Relaxed structures from a DFT study of these cases:
- Mo(CO)6 adsorbed on a full inhibitor layer of hexanethiol (bound by HexSH → C6H13S* + ½ H2; 6.1 per nm²) on bare W(110)
- the reaction [C6H13S]* + Mo(CO)6 → [C6H13S]Mo(CO)5* + CO at a full inhibitor layer of hexanethiol (bound by HexSH → C6H13S* + ½ H2; 6.1 per nm²) on bare W(110)
- the reaction Mo(CO)6 → Mo(CO)5* + CO* at a full inhibitor layer of hexanethiol (bound by HexSH → C6H13S* + ½ H2; 6.1 per nm²) on bare W(110)
- Mo(CO)6 adsorbed on a full inhibitor layer of hexanethiol (bound by HexSH → C6H13S* + ½ H2; 6.1 per nm²), less one molecule per cell, on bare W(110)
- the reaction Mo(CO)6 → Mo(CO)5* + CO* at a full inhibitor layer of hexanethiol (bound by HexSH → C6H13S* + ½ H2; 6.1 per nm²), less one molecule per cell, on bare W(110)
- the reaction [C6H13S]* + Mo(CO)6 → [C6H13S]Mo(CO)5* + CO at a full inhibitor layer of hexanethiol (bound by HexSH → C6H13S* + ½ H2; 6.1 per nm²), less one molecule per cell, on bare W(110)

They can include metastable forms and reference structures, such as a clean host or a free molecule. Learned potentials proposed many of the starting structures, and made any amorphous part.

A slab (C60H117MoO6S9W84), relaxed in r2SCAN+rVV10 with the first 42 atoms held:
277
Lattice="12.9382 0 0 -5.9863 11.47 0 0 0 35" pbc="T T F"
W 3.862 0.273 6
W 11.586 0.819 6
W 6.373 1.365 6
W 1.159 1.912 6
W 8.883 2.458 6
W 3.669 3.004 6
W -1.545 3.55 6
W 6.179 4.096 6
W 0.965 4.643 6
W 8.69 5.189 6
W 3.476 5.735 6
W -1.738 6.281 6
W 5.986 6.827 6
W 0.772 7.374 6
W 8.497 7.92 6
W 3.283 8.466 6
W -1.931 9.012 6
W 5.793 9.558 6
W 0.579 10.104 6
W -4.635 10.651 6
W 3.09 11.197 6
W 0 0 8.235
W 7.724 0.546 8.235
W 2.51 1.092 8.235
W 10.235 1.639 8.235
W 5.021 2.185 8.235
W -0.193 2.731 8.235
W 7.531 3.277 8.235
W 2.317 3.823 8.235
W 10.042 4.37 8.235
W 4.828 4.916 8.235
W -0.386 5.462 8.235
W 7.338 6.008 8.235
W 2.124 6.554 8.235
W -3.09 7.101 8.235
W 4.635 7.647 8.235
W -0.579 8.193 8.235
W 7.145 8.739 8.235
W 1.931 9.285 8.235
W -3.283 9.832 8.235
W 4.441 10.378 8.235
W -0.772 10.924 8.235
W 8.872 2.462 10.449
W 3.678 2.996 10.449
W -1.749 6.286 10.449
W 5.995 6.82 10.449
W 0.568 10.109 10.449
W -4.626 10.643 10.449
W 3.854 0.277 10.454
W 11.589 0.824 10.488
W 6.38 1.36 10.454
W 1.16 1.908 10.503
W -1.549 3.55 10.503
W 6.171 4.1 10.453
W 0.968 4.647 10.488
W 8.697 5.184 10.454
W 3.478 5.732 10.503
W 0.768 7.374 10.503
W 8.489 7.924 10.454
W 3.285 8.471 10.488
W -1.924 9.007 10.454
W 5.795 9.555 10.503
W 3.086 11.197 10.503
W 7.714 0.547 12.628
W 2.515 1.083 12.626
W 5.035 2.187 12.629
W -0.177 2.758 12.605
W 7.526 3.291 12.629
W 10.031 4.37 12.628
W 4.832 4.907 12.626
W 7.352 6.011 12.628
W 2.14 6.581 12.605
W -3.095 7.114 12.629
W -0.589 8.194 12.628
W 7.15 8.73 12.626
W -3.269 9.834 12.629
W 4.458 10.405 12.605
W -0.777 10.937 12.629
W 10.205 1.684 12.781
W 2.373 3.817 12.78
W -0.418 5.508 12.78
W 4.688 7.641 12.781
W 1.901 9.331 12.781
W -5.932 11.464 12.781
S 11.891 1.322 14.478
S 8.391 2.021 14.522
S 3.508 2.363 14.522
S 1.269 5.143 14.475
S -2.232 5.844 14.522
S 5.826 6.19 14.52
S 3.588 8.969 14.478
S 0.087 9.667 14.523
S -4.796 10.012 14.522
H 3.468 0.302 15.775
H 6.585 1.044 15.787
H 5.784 4.13 15.773
H 8.899 4.87 15.788
H 8.101 7.95 15.774
H -1.72 8.691 15.787
H 8.082 0.114 15.991
C 7.656 1.122 15.998
H 1.954 1.203 15.98
C 3.045 1.288 15.99
H 10.395 3.94 15.994
C 9.97 4.948 15.999
H 4.27 5.031 15.976
C 5.361 5.116 15.986
H -0.223 7.761 15.992
C -0.649 8.769 15.998
H 6.588 8.853 15.981
C 7.679 8.937 15.99
H 10.348 0.48 16.096
C 11.435 0.567 16.129
H 1.24 3.387 16.093
H -0.277 4.303 16.091
C 0.81 4.389 16.124
H 3.56 7.213 16.098
H 2.043 8.129 16.095
C 3.13 8.215 16.128
H 5.88 11.036 16.098
H 4.672 1.933 17.229
H 7.487 2.87 17.231
H 6.987 5.761 17.228
H -3.138 6.697 17.231
H -3.63 9.576 17.231
H -0.821 10.516 17.233
C 11.909 1.356 17.327
H 0.062 1.468 17.297
C 3.576 1.903 17.269
C 7.962 1.881 17.274
H 9.041 2.073 17.336
H 11.497 2.371 17.297
H 3.252 2.95 17.334
C 1.286 5.178 17.321
H 2.376 5.288 17.291
C -2.662 5.708 17.275
C 5.89 5.73 17.267
H -1.583 5.9 17.337
H 0.875 6.194 17.29
H 5.566 6.776 17.333
C 3.604 9.004 17.326
H 4.694 9.114 17.298
C -4.727 9.549 17.27
C -0.344 9.528 17.275
H 0.735 9.722 17.337
H 3.192 10.02 17.296
H -5.048 10.596 17.337
H 3.458 0.12 18.486
H 7.974 0.144 18.544
H 6.431 0.963 18.491
H 2.023 1.117 18.536
C 7.513 1.14 18.529
C 3.12 1.163 18.523
H 5.771 3.942 18.474
H 10.288 3.972 18.547
H 8.745 4.791 18.494
H 4.336 4.938 18.526
C 5.433 4.985 18.516
C 9.827 4.969 18.531
H -0.325 7.791 18.545
H 8.084 7.761 18.478
H -1.871 8.603 18.491
C -0.79 8.785 18.53
H 6.655 8.765 18.533
C 7.752 8.806 18.52
H 10.403 0.547 18.637
C 11.494 0.665 18.624
H 1.273 3.468 18.628
H -0.222 4.374 18.631
C 0.869 4.488 18.617
H 3.592 7.294 18.635
H 2.094 8.197 18.634
C 3.186 8.313 18.623
H 5.917 11.116 18.636
C 3.61 1.822 19.806
H 4.708 1.842 19.811
C 7.87 1.877 19.814
H 8.95 2.076 19.832
H 3.298 2.875 19.815
H 7.39 2.864 19.816
C 5.92 5.633 19.806
C -2.753 5.707 19.815
H 7.017 5.655 19.813
H -1.673 5.907 19.83
H -3.235 6.693 19.819
H 5.605 6.685 19.827
C -4.694 9.453 19.809
H -3.596 9.463 19.818
C -0.437 9.523 19.816
H 0.641 9.73 19.832
H -4.997 10.508 19.826
H -0.925 10.506 19.82
C 11.937 1.401 19.88
H 0.09 1.521 19.87
H 11.528 2.42 19.872
C 1.317 5.221 19.873
H 2.409 5.338 19.859
H 0.911 6.241 19.868
C 3.628 9.048 19.88
H 4.72 9.165 19.872
H 3.221 10.067 19.873
H 5.714 3.875 21.027
H 4.318 4.92 21.044
H 8.013 7.703 21.042
H -1.896 8.535 21.049
H 3.413 0.085 21.063
H 7.964 0.133 21.062
H 6.401 0.907 21.05
H 2.011 1.124 21.055
C 3.107 1.138 21.071
C 7.477 1.115 21.073
H 1.297 3.49 21.141
H 10.283 3.961 21.061
H 8.721 4.739 21.059
C 5.415 4.929 21.058
C 9.797 4.945 21.076
H -0.324 7.779 21.064
C -0.823 8.756 21.074
H 6.633 8.77 21.052
C 7.729 8.762 21.065
H 10.424 0.573 21.158
C 11.514 0.692 21.16
H -0.194 4.399 21.157
C 0.897 4.51 21.152
H 3.606 7.318 21.153
H 2.111 8.222 21.155
C 3.201 8.337 21.158
H 5.936 11.144 21.156
C 3.592 1.811 22.347
C 5.909 5.569 22.347
C -4.705 9.405 22.348
C 11.952 1.416 22.425
H 4.684 1.796 22.411
C 7.835 1.85 22.358
H 8.911 2.037 22.416
H 7.332 2.819 22.412
H 3.28 2.858 22.381
C 1.348 5.228 22.416
H 2.437 5.323 22.448
H 7.001 5.558 22.401
C -2.771 5.676 22.359
H -1.695 5.864 22.408
H -3.276 6.645 22.422
H 5.594 6.614 22.416
C 3.638 9.058 22.426
H -3.614 9.353 22.414
C -0.476 9.494 22.359
H 0.597 9.699 22.418
H -4.98 10.463 22.397
H -0.998 10.453 22.421
H 0.102 1.515 22.468
H 11.534 2.426 22.467
H 0.932 6.237 22.469
H 4.727 9.153 22.471
H 3.223 10.069 22.469
H 3.201 1.314 23.236
H 7.547 1.276 23.241
H 5.531 5.049 23.229
H 9.889 5.098 23.244
H -0.75 8.91 23.241
H 7.821 8.912 23.231
H 11.63 0.884 23.323
H 1.032 4.696 23.315
H 3.313 8.524 23.321
O -2.849 10.612 24.848
O -0.604 6.593 24.905
O 7.736 6.644 24.881
C -1.435 7.09 25.513
C 8.57 7.124 25.499
C -2.866 9.654 25.471
Mo -2.897 7.973 26.65
C -4.345 8.85 27.817
C -1.439 8.808 27.833
C -2.922 6.315 27.865
O 9.998 5.393 28.539
O -0.624 9.275 28.483
O 7.787 9.339 28.461

A slab (C60H117MoO6S9W84), relaxed in r2SCAN+rVV10 with the first 42 atoms held:
277
Lattice="12.9382 0 0 -5.9863 11.47 0 0 0 35" pbc="T T F"
W 3.862 0.273 6
W 11.586 0.819 6
W 6.373 1.365 6
W 1.159 1.912 6
W 8.883 2.458 6
W 3.669 3.004 6
W -1.545 3.55 6
W 6.179 4.096 6
W 0.965 4.643 6
W 8.69 5.189 6
W 3.476 5.735 6
W -1.738 6.281 6
W 5.986 6.827 6
W 0.772 7.374 6
W 8.497 7.92 6
W 3.283 8.466 6
W -1.931 9.012 6
W 5.793 9.558 6
W 0.579 10.104 6
W -4.635 10.651 6
W 3.09 11.197 6
W 0 0 8.235
W 7.724 0.546 8.235
W 2.51 1.092 8.235
W 10.235 1.639 8.235
W 5.021 2.185 8.235
W -0.193 2.731 8.235
W 7.531 3.277 8.235
W 2.317 3.823 8.235
W 10.042 4.37 8.235
W 4.828 4.916 8.235
W -0.386 5.462 8.235
W 7.338 6.008 8.235
W 2.124 6.554 8.235
W -3.09 7.101 8.235
W 4.635 7.647 8.235
W -0.579 8.193 8.235
W 7.145 8.739 8.235
W 1.931 9.285 8.235
W -3.283 9.832 8.235
W 4.441 10.378 8.235
W -0.772 10.924 8.235
W -1.752 6.288 10.444
W 5.993 6.82 10.448
W -1.926 9.011 10.449
W 0.569 10.104 10.445
W 3.856 0.275 10.452
W 11.593 0.835 10.473
W 6.38 1.366 10.454
W 1.178 1.924 10.485
W 8.881 2.455 10.476
W 3.681 2.998 10.452
W -1.539 3.547 10.507
W 6.178 4.1 10.457
W 0.962 4.646 10.492
W 8.7 5.183 10.457
W 3.476 5.728 10.5
W 0.767 7.372 10.496
W 8.487 7.933 10.452
W 3.281 8.465 10.484
W 5.779 9.55 10.491
W -4.633 10.658 10.466
W 3.091 11.192 10.496
W 7.708 0.54 12.613
W 2.524 1.083 12.636
W 5.03 2.189 12.624
W 10.019 4.388 12.625
W 4.832 4.917 12.627
W 7.348 6.019 12.629
W 2.135 6.576 12.611
W -3.089 7.122 12.633
W -0.586 8.189 12.625
W 7.157 8.736 12.621
W -3.267 9.831 12.644
W 4.49 10.461 12.629
W -0.779 10.935 12.628
W -0.185 2.68 12.676
W 7.531 3.292 12.656
W -0.42 5.503 12.75
W -5.942 11.464 12.666
W 10.228 1.671 12.799
W 2.363 3.806 12.779
W 4.678 7.646 12.767
W 1.904 9.323 12.76
S 3.614 9.027 14.438
S 8.291 1.926 14.524
S 3.502 2.396 14.523
S 1.265 5.165 14.455
S -2.289 5.863 14.538
S 5.817 6.218 14.519
S 0.087 9.662 14.511
S -4.85 10.123 14.487
S 11.532 2.452 14.751
H 12.344 0.335 15.688
H 3.375 0.365 15.821
H 5.761 4.175 15.805
H 8.701 5.277 15.809
H 7.963 8.066 15.757
H -1.743 8.755 15.786
H 6.444 1.129 15.853
H 10.631 0.634 16.011
C 11.626 1.091 16.014
C 7.523 1.153 16.035
H 1.894 1.329 15.99
C 2.988 1.371 16.011
H 4.245 5.082 15.975
C 5.336 5.165 15.999
C 9.766 5.172 16.034
H -0.264 7.806 16.028
C -0.672 8.82 16.004
H 6.509 9.068 15.978
C 7.603 9.077 15.972
H 7.891 0.123 16.061
H 10.021 4.11 16.063
H 3.644 7.365 16.132
H 2.098 8.228 16.082
C 3.182 8.352 16.117
H 1.307 3.539 16.183
H -0.221 4.426 16.155
C 0.865 4.536 16.164
H 4.628 1.995 17.245
H 7.489 2.948 17.216
H 6.946 5.834 17.247
H -3.657 9.63 17.192
C -4.753 9.655 17.247
H 3.167 10.194 17.233
H -0.821 10.603 17.192
C 7.912 1.936 17.274
C 3.532 1.984 17.287
H 9.001 2.067 17.291
C 1.338 5.381 17.322
H 2.426 5.509 17.291
C 5.851 5.796 17.278
C -2.738 5.898 17.292
H -1.644 5.985 17.304
H 0.905 6.386 17.265
H 5.521 6.841 17.333
H -3.119 6.927 17.281
C 3.62 9.198 17.29
H 4.704 9.352 17.264
C -0.358 9.61 17.26
H 0.723 9.789 17.317
H -5.027 10.715 17.324
C 11.959 1.696 17.367
H 0.09 1.932 17.414
H 3.226 3.035 17.35
H 11.442 2.66 17.462
H 8.016 7.867 18.449
H 3.397 0.202 18.5
H 10.495 0.635 18.536
C 3.067 1.248 18.541
H 5.743 4.017 18.5
H 4.297 5.001 18.541
C 5.394 5.058 18.533
H -1.898 8.756 18.511
C -0.812 8.906 18.534
H 6.61 8.904 18.508
C 7.708 8.92 18.497
H 6.075 11.323 18.504
H 7.887 0.237 18.59
C 11.575 0.834 18.563
H 6.379 1.12 18.557
H 1.97 1.211 18.552
C 7.469 1.252 18.562
H 10.16 4.16 18.555
H -0.163 4.58 18.645
C 0.927 4.712 18.635
H 8.66 5.056 18.552
C 9.75 5.179 18.559
H 3.648 7.5 18.612
H -0.378 7.898 18.563
H 2.13 8.366 18.604
C 3.218 8.51 18.593
H 1.346 3.698 18.667
C 3.561 1.894 19.83
H 4.658 1.921 19.83
C 7.89 2.001 19.82
H 8.978 2.147 19.81
H 7.456 3.01 19.81
C 5.871 5.721 19.819
H 6.968 5.761 19.825
C -2.761 5.889 19.837
H -1.674 6.046 19.823
H 5.54 6.768 19.833
C 3.642 9.256 19.85
H 4.729 9.404 19.839
C -4.727 9.545 19.792
H -3.63 9.548 19.798
C -0.421 9.656 19.801
H 0.663 9.831 19.8
H 3.206 10.263 19.847
H -5.024 10.602 19.826
H -0.879 10.654 19.797
C 11.938 1.514 19.877
H 0.085 1.678 19.911
H 11.493 2.519 19.895
H 3.241 2.944 19.857
C 1.355 5.469 19.883
H 2.445 5.602 19.878
H 0.934 6.482 19.863
H -3.202 6.894 19.864
H 7.998 7.781 21.005
H 6.602 8.827 21.022
C 7.698 8.835 21.039
H 3.392 0.136 21.058
H 7.927 0.278 21.099
H 10.413 0.627 21.102
C 11.502 0.753 21.119
H 6.401 1.122 21.097
H 1.973 1.153 21.071
C 3.069 1.184 21.085
C 7.486 1.282 21.1
H 5.714 3.972 21.061
H 10.265 4.138 21.076
H 8.714 4.937 21.091
H 4.287 4.978 21.065
C 5.383 5.018 21.079
C 9.793 5.128 21.099
H 3.653 7.512 21.1
H -0.358 7.919 21.058
H 2.147 8.393 21.127
C 3.235 8.525 21.123
H -1.892 8.748 21.081
C -0.809 8.918 21.075
H 5.932 11.21 21.09
H 1.35 3.755 21.181
H -0.156 4.639 21.164
C 0.933 4.769 21.169
C -4.752 9.466 22.336
C -0.393 9.646 22.346
C 11.925 1.446 22.406
C 3.545 1.838 22.375
H 4.637 1.866 22.426
C 7.896 2.02 22.366
H 8.979 2.161 22.405
H 7.436 3.011 22.412
C 1.359 5.516 22.426
C 5.854 5.688 22.362
H 6.946 5.71 22.419
C -2.759 5.851 22.382
H -1.68 6.025 22.427
H 0.936 6.525 22.447
H 5.505 6.723 22.417
H -3.249 6.826 22.448
C 3.677 9.231 22.396
H 4.764 9.34 22.432
H -3.66 9.475 22.385
H 0.687 9.809 22.368
H -5.091 10.503 22.424
H -0.874 10.625 22.417
H 0.076 1.522 22.47
H 11.53 2.465 22.457
H 3.186 2.868 22.452
H 2.447 5.622 22.472
H 3.25 10.236 22.464
H 5.486 5.164 23.247
H 7.82 8.919 23.208
H -0.666 9.081 23.239
H 11.572 0.908 23.288
H 3.187 1.295 23.252
H 7.598 1.472 23.263
H 1.035 4.998 23.329
H 9.898 5.276 23.267
H 3.371 8.68 23.288
O 0.952 2.751 24.802
O 5.724 10.134 24.937
O -2.637 10.297 24.856
C 0.981 1.803 25.44
C 6.544 10.669 25.528
C -3.474 10.768 25.476
Mo 1.043 0.136 26.637
C -0.422 0.962 27.82
C 2.49 1.049 27.775
C -4.871 9.971 27.88
O 3.296 1.557 28.405
O 11.706 1.425 28.477
O 8.107 9.059 28.565

A slab (C54H117S9W84), relaxed in r2SCAN+rVV10 with the first 42 atoms held:
264
Lattice="12.9382 0 0 -5.9863 11.47 0 0 0 30" pbc="T T F"
W 3.862 0.273 6
W 11.586 0.819 6
W 6.373 1.365 6
W 1.159 1.912 6
W 8.883 2.458 6
W 3.669 3.004 6
W -1.545 3.55 6
W 6.179 4.096 6
W 0.965 4.643 6
W 8.69 5.189 6
W 3.476 5.735 6
W -1.738 6.281 6
W 5.986 6.827 6
W 0.772 7.374 6
W 8.497 7.92 6
W 3.283 8.466 6
W -1.931 9.012 6
W 5.793 9.558 6
W 0.579 10.104 6
W -4.635 10.651 6
W 3.09 11.197 6
W 0 0 8.235
W 7.724 0.546 8.235
W 2.51 1.092 8.235
W 10.235 1.639 8.235
W 5.021 2.185 8.235
W -0.193 2.731 8.235
W 7.531 3.277 8.235
W 2.317 3.823 8.235
W 10.042 4.37 8.235
W 4.828 4.916 8.235
W -0.386 5.462 8.235
W 7.338 6.008 8.235
W 2.124 6.554 8.235
W -3.09 7.101 8.235
W 4.635 7.647 8.235
W -0.579 8.193 8.235
W 7.145 8.739 8.235
W 1.931 9.285 8.235
W -3.283 9.832 8.235
W 4.441 10.378 8.235
W -0.772 10.924 8.235
W -1.752 6.288 10.444
W 5.992 6.82 10.448
W -1.927 9.011 10.449
W 0.569 10.104 10.446
W 3.856 0.275 10.452
W 11.593 0.836 10.473
W 6.38 1.365 10.454
W 1.179 1.924 10.485
W 8.881 2.456 10.476
W 3.681 2.998 10.452
W -1.54 3.547 10.506
W 6.178 4.1 10.457
W 0.961 4.646 10.492
W 8.7 5.183 10.457
W 3.476 5.728 10.5
W 0.767 7.373 10.496
W 8.487 7.932 10.452
W 3.28 8.466 10.484
W 5.779 9.55 10.491
W -4.633 10.658 10.466
W 3.09 11.193 10.496
W 7.709 0.541 12.613
W 2.524 1.083 12.635
W 5.03 2.189 12.623
W 10.019 4.387 12.624
W 4.832 4.918 12.627
W 7.348 6.018 12.628
W 2.136 6.579 12.609
W -3.088 7.121 12.634
W -0.586 8.188 12.624
W 7.157 8.736 12.621
W -3.267 9.83 12.644
W 4.491 10.461 12.628
W -0.778 10.934 12.63
W -0.186 2.679 12.676
W 7.53 3.292 12.656
W -0.419 5.501 12.748
W -5.942 11.464 12.666
W 10.228 1.671 12.798
W 2.36 3.806 12.779
W 4.675 7.648 12.768
W 1.905 9.324 12.762
S 3.614 9.031 14.442
S 8.288 1.928 14.529
S 3.504 2.403 14.521
S 1.267 5.172 14.455
S -2.294 5.861 14.542
S 5.818 6.224 14.519
S 0.084 9.658 14.515
S -4.85 10.124 14.487
S 11.531 2.452 14.751
H 12.337 0.332 15.689
H 3.377 0.37 15.816
H 6.426 1.124 15.838
H 5.762 4.181 15.805
H 8.681 5.27 15.791
H 7.964 8.066 15.757
H -1.751 8.742 15.78
H 7.869 0.112 16.048
H 10.626 0.636 16.012
C 7.504 1.143 16.027
C 11.622 1.09 16.014
H 1.893 1.33 15.98
C 2.986 1.375 16.003
H 9.997 4.098 16.048
H 4.243 5.084 15.97
C 5.334 5.17 15.996
C 9.745 5.161 16.023
H -0.274 7.792 16.021
C -0.682 8.807 16.002
H 6.507 9.065 15.975
C 7.601 9.076 15.97
H -0.228 4.436 16.148
H 3.632 7.359 16.13
H 2.09 8.23 16.08
C 3.174 8.349 16.119
H 1.294 3.54 16.178
C 0.858 4.54 16.16
H 4.622 2.008 17.239
H 7.466 2.929 17.221
H 6.94 5.848 17.245
H -3.662 9.636 17.191
C -4.758 9.657 17.245
H 3.166 10.188 17.238
H -0.838 10.582 17.199
C 7.887 1.917 17.274
C 3.525 1.991 17.28
H 8.977 2.048 17.297
H 3.214 3.041 17.341
C 1.332 5.379 17.323
H 2.421 5.5 17.297
C 5.844 5.805 17.275
C -2.767 5.878 17.289
H -1.673 5.968 17.307
H 0.906 6.387 17.266
H 5.509 6.848 17.328
H -3.151 6.906 17.285
C 3.613 9.189 17.296
H 4.698 9.338 17.273
C -0.374 9.589 17.264
H 0.706 9.77 17.327
H -5.035 10.716 17.32
C 11.956 1.694 17.368
H 0.089 1.925 17.416
H 11.445 2.661 17.461
H 3.399 0.211 18.497
H 10.486 0.642 18.536
H 6.35 1.092 18.547
H 1.967 1.213 18.545
C 3.064 1.256 18.534
H 5.744 4.028 18.5
H 10.132 4.132 18.543
H 4.294 5.004 18.539
H 8.629 5.022 18.539
C 5.39 5.067 18.531
H 8.017 7.871 18.451
H -1.919 8.721 18.499
C -0.834 8.878 18.533
H 6.608 8.904 18.507
C 7.706 8.922 18.496
H 6.063 11.323 18.509
H 7.858 0.211 18.582
C 11.566 0.836 18.566
C 7.439 1.226 18.556
H -0.182 4.586 18.634
C 0.909 4.709 18.631
C 9.719 5.15 18.551
H 3.629 7.491 18.618
H -0.393 7.873 18.562
H 2.115 8.365 18.606
C 3.204 8.503 18.598
H 1.318 3.691 18.659
C 3.553 1.91 19.82
H 4.651 1.941 19.822
C 7.854 1.97 19.819
H 8.942 2.118 19.813
H 3.231 2.96 19.84
H 7.419 2.979 19.811
C 5.864 5.735 19.816
H 6.96 5.782 19.821
C -2.799 5.855 19.833
H -1.713 6.017 19.822
H 5.527 6.78 19.829
H 4.715 9.388 19.85
C -4.731 9.554 19.789
H -3.634 9.56 19.794
C -0.461 9.627 19.806
H 0.623 9.805 19.82
H 3.199 10.257 19.849
H -5.031 10.61 19.817
H -0.922 10.624 19.796
C 11.929 1.517 19.88
H 0.076 1.68 19.915
H 11.484 2.522 19.897
C 1.337 5.452 19.887
H 2.427 5.577 19.889
H 0.922 6.467 19.877
H -3.245 6.858 19.862
C 3.627 9.247 19.856
H 8.004 7.799 21.018
H 6.598 8.831 21.014
C 7.695 8.851 21.04
H 3.381 0.159 21.057
H 7.891 0.245 21.095
H 10.405 0.617 21.096
C 11.492 0.755 21.122
H 6.363 1.085 21.088
H 1.965 1.178 21.065
C 3.061 1.207 21.078
C 7.447 1.247 21.096
H 5.713 3.987 21.058
H 10.229 4.099 21.065
H 8.676 4.894 21.081
H 4.283 4.987 21.063
C 5.379 5.031 21.076
C 9.755 5.088 21.092
H 3.628 7.509 21.117
H -0.404 7.896 21.074
H 2.122 8.392 21.127
C 3.211 8.523 21.13
H -1.948 8.707 21.057
C -0.867 8.89 21.075
H 5.934 11.217 21.098
H 1.312 3.719 21.156
H -0.186 4.617 21.152
C 0.904 4.737 21.161
C -4.775 9.502 22.333
C 11.893 1.454 22.414
C 3.538 1.869 22.364
H 4.63 1.882 22.421
C 7.85 1.985 22.365
H 8.933 2.129 22.407
H 3.197 2.906 22.422
H 7.388 2.975 22.41
C 1.333 5.457 22.433
C 5.849 5.703 22.359
H 6.941 5.727 22.415
C -2.801 5.807 22.378
H -1.723 5.986 22.423
H 5.498 6.737 22.413
H -3.296 6.78 22.447
C 3.639 9.237 22.405
H -3.683 9.503 22.402
C -0.49 9.628 22.352
H 0.59 9.785 22.411
H -5.105 10.543 22.391
H -0.965 10.612 22.393
H 0.04 1.567 22.479
H 11.46 2.457 22.468
H 2.421 5.561 22.479
H 0.909 6.464 22.479
H 4.726 9.346 22.45
H 3.211 10.242 22.459
H 3.166 1.345 23.247
H 5.482 5.179 23.244
H 7.776 8.978 23.21
H -0.797 9.073 23.241
H 11.56 0.899 23.294
H 7.551 1.436 23.261
H 1.011 4.919 23.326
H 9.858 5.227 23.26
H 3.321 8.691 23.295
